Relaxed structures: F-43m InP(110) on Fd-3m ZnGa2O4(110)

2 cells of InP(110) on 1 of ZnGa2O4(110), with [001] along [1-10]; the film is strained by +0.0% and +0.0% in the plane and +0.1% along its normal. The learned potential PET-MAD placed the film on the substrate, for up to three pairs of terminations. DFT then relaxed up to 6 Å on each side of the interface, with the rest of the substrate held and the rest of the film rigid, and the same atoms of each slab alone.

The strained slab of F-43m InP(110) alone (22 In and 22 P atoms), relaxed in r2SCAN+rVV10:
44
Lattice="5.8848 0 0 0 8.3223 0 0 0 34.56" pbc="T T F"
P 4.886 0.594 6.637
P 4.886 4.755 6.638
In 0.237 2.674 7.303
In 0.237 6.835 7.303
In 3.599 0.592 8.857
In 3.599 4.753 8.857
P 2.126 2.673 8.968
P 2.126 6.834 8.968
P 5.041 0.592 11.005
P 5.041 4.753 11.005
In 0.638 2.672 11.059
In 0.638 6.834 11.059
In 3.6 0.59 13.113
P 2.129 2.671 13.113
In 3.6 4.751 13.113
P 2.129 6.832 13.113
P 5.072 0.59 15.196
In 0.658 2.671 15.196
P 5.072 4.751 15.196
In 0.658 6.832 15.196
In 3.6 0.59 17.28
P 2.129 2.671 17.28
In 3.6 4.751 17.28
P 2.129 6.832 17.28
P 5.072 0.59 19.363
In 0.658 2.671 19.363
P 5.072 4.751 19.363
In 0.658 6.832 19.363
In 3.6 0.59 21.447
P 2.129 2.671 21.447
In 3.6 4.751 21.447
P 2.129 6.832 21.447
In 0.637 2.675 23.493
In 0.637 6.836 23.493
P 5.04 0.593 23.553
P 5.04 4.755 23.553
P 2.122 2.675 25.589
P 2.122 6.836 25.589
In 3.587 0.594 25.687
In 3.587 4.755 25.687
In 0.241 2.677 27.251
In 0.241 6.838 27.251
P 4.891 0.595 27.907
P 4.891 4.756 27.907
